Relaxed structures from a DFT study of a recoiling Si atom in SiO2; α-quartz structure, bonded to 4 O, 180-atom cell at 0 K, 9° from pointing at a bonded neighbour, on a line that passes 0.2 Å from the O atom 1.6 Å ahead

They can include metastable forms, forms that only their symmetry keeps from distorting, and reference structures, such as a clean host or a free molecule. Many lattices were held, and may come from another functional. Learned potentials proposed many of the starting structures, and made any amorphous part.

A supercell after a recoil (120 O and 60 Si atoms), relaxed in r2SCAN:
180
Lattice="2.4538 -12.7503 5.4025 12.269 4.2501 -5.4025 -4.9076 8.5002 10.8049" pbc="T T T"
O 12.501 2.593 -4.623
O 10.364 4.925 -2.998
O 8.671 2.987 -2.364
O 11.369 -1.258 -2.04
Si 7.033 0.033 -1.833
Si 9.541 4.267 -1.786
Si 12.201 0.051 -1.583
O 6.37 1.403 -1.356
O 11.155 1.176 -1.072
O 8.507 5.308 -1.116
O 7.992 -0.577 -0.711
O 10.557 3.704 -0.666
O 3.118 -0.538 -0.582
O 10.426 -4.738 -0.527
O 5.56 3.777 -0.545
Si 6.161 2.369 -0.058
Si 8.505 -1.955 0.011
Si 11.076 2.352 0.04
Si 8.515 6.498 -0.005
Si 11.019 -6.104 0.11
Si 3.649 -1.928 0.05
O 9.979 -1.698 0.581
O 9.972 6.638 0.642
O 12.482 -5.825 0.711
O 5.097 -1.652 0.722
O 2.67 2.474 0.696
O 7.582 2.607 0.658
O 5.159 1.654 1.013
O 2.676 -2.459 1.23
O 7.54 -2.365 1.233
O 12.42 -2.398 1.181
O 10.051 1.878 1.203
O 7.473 6.063 1.175
O 10.049 -6.658 1.285
Si 3.712 1.849 1.719
Si 8.546 -6.429 1.836
Si 10.956 -2.179 1.791
Si 8.588 2.089 1.823
Si 6.067 6.463 1.832
Si 13.454 -6.403 1.888
Si 1.238 -2.226 1.915
Si 6.085 -2.151 1.905
O 10.433 -3.574 2.422
O 8.051 0.683 2.407
O 8.206 9.182 2.439
O 8.009 -7.811 2.479
O 0.723 -3.636 2.519
O 3.221 0.512 2.451
O 5.612 -3.533 2.58
O 5.546 5.102 2.631
O 10.916 -1.028 2.925
O 3.949 2.958 2.937
O 6.189 -9.584 3.041
O 8.519 -5.283 2.972
O 3.668 -5.233 2.976
O 8.593 3.2 3.005
O 6.216 7.551 2.999
O 1.31 -1.148 3.12
O 6.162 -1.012 3.062
Si 5.017 3.939 3.49
Si 9.524 -4.187 3.613
Si 7.182 0.095 3.64
Si 9.574 4.333 3.647
Si 7.228 8.661 3.608
Si 7.062 -8.378 3.666
Si 2.284 -8.334 3.742
Si 4.614 -4.146 3.709
Si 2.242 0.046 3.682
O 1.323 1.262 4.186
O 6.306 9.846 4.209
O 6.119 -7.243 4.295
O 3.7 -2.95 4.302
O 8.618 -3.036 4.299
O 6.295 1.31 4.283
O 8.595 5.477 4.252
O 1.436 -7.125 4.376
O 10.452 -4.88 4.737
O 8.152 -0.497 4.78
O 8.065 8.006 4.838
O 3.195 -9.016 4.877
O 5.433 -4.805 4.926
O 3.167 -0.47 4.908
O 5.585 3.716 4.935
O 0.781 3.785 4.852
O 0.922 -4.631 5.012
O 3.393 8.349 5.032
Si 8.659 -1.893 5.444
Si 1.232 2.368 5.386
Si 8.56 6.588 5.437
Si 6.189 10.88 5.436
Si 3.625 -10.434 5.496
Si 3.673 -1.885 5.52
Si 5.927 -6.22 5.562
Si 1.336 -6.088 5.636
Si 6.183 2.285 5.569
O 0.287 6.778 5.907
O 10.147 -1.71 6.022
O 2.735 2.505 6.019
O 0.245 -1.612 6.102
O 7.427 -5.891 6.151
O 5.144 -1.653 6.15
O 7.603 2.646 6.197
O 2.708 -5.91 6.42
Si 3.64 7.638 6.42
O 0.239 1.782 6.544
O 5.166 7.221 6.547
O 5.151 10.249 6.537
O 2.614 -11.004 6.611
O 7.651 -2.298 6.643
O 7.527 6.071 6.583
O 5.003 -6.849 6.674
O 2.68 -2.416 6.679
O 5.155 1.724 6.657
O 10.068 1.887 6.694
O 2.696 6.417 6.823
Si 11.176 -2.14 7.218
Si -1.223 2.03 7.185
Si 3.653 1.988 7.234
Si 1.091 6.386 7.209
Si 3.708 10.547 7.152
Si 1.191 -2.218 7.273
Si 6.187 -2.121 7.297
Si 8.631 2.154 7.367
Si 6.206 6.346 7.457
Si 3.556 -6.666 7.645
O 3.209 8.922 7.625
O 3.338 -8.294 7.826
O 0.6 -3.6 7.839
O 3.096 0.61 7.854
O -1.714 0.66 7.909
O 0.725 4.98 7.884
O 5.532 4.95 7.901
O 5.746 -3.516 7.962
O 8.094 0.767 7.986
O -1.169 3.191 8.319
O 3.731 3.107 8.401
O 1.02 7.553 8.375
O 1.259 -9.627 8.499
O 1.22 -1.142 8.483
O 6.214 -1.004 8.472
O 8.65 3.301 8.502
O 4.355 -5.591 8.66
O 2.179 -6.642 8.871
Si -0.317 -4.242 9.022
Si 2.171 0.025 9.049
Si -0.246 4.323 9.002
Si 2.157 -8.34 9.105
Si 4.858 -4.185 9.134
Si 7.134 0.145 9.126
Si 4.597 4.295 9.063
O -1.205 -3.069 9.727
O 3.733 -3.119 9.657
O 1.227 1.17 9.678
O 6.169 1.283 9.738
O -1.178 5.446 9.699
O 3.586 5.41 9.662
O 0.589 -4.961 10.109
O 0.71 3.695 10.149
O -1.792 -0.55 10.226
O 3.157 -0.573 10.188
O 0.952 -7.928 10.27
O 8.053 -0.468 10.314
Si 1.273 -6.371 10.624
Si 3.631 -1.981 10.804
Si 1.218 2.321 10.816
Si -1.235 -1.927 10.867
O 2.717 2.522 11.386
O 5.102 -1.726 11.467
O 0.235 -1.647 11.479
O -2.229 2.507 11.452
O 2.664 -2.459 12.007
O 0.252 1.891 12.041
O 0.408 -6.419 12.124
Si 1.202 -2.184 12.66
Si -1.226 2.1 12.662
O 0.654 -3.553 13.298
O -1.689 0.713 13.339
O -1.252 -5.313 13.845
Si -0.291 -4.173 14.456
O -1.226 -3.024 15.097
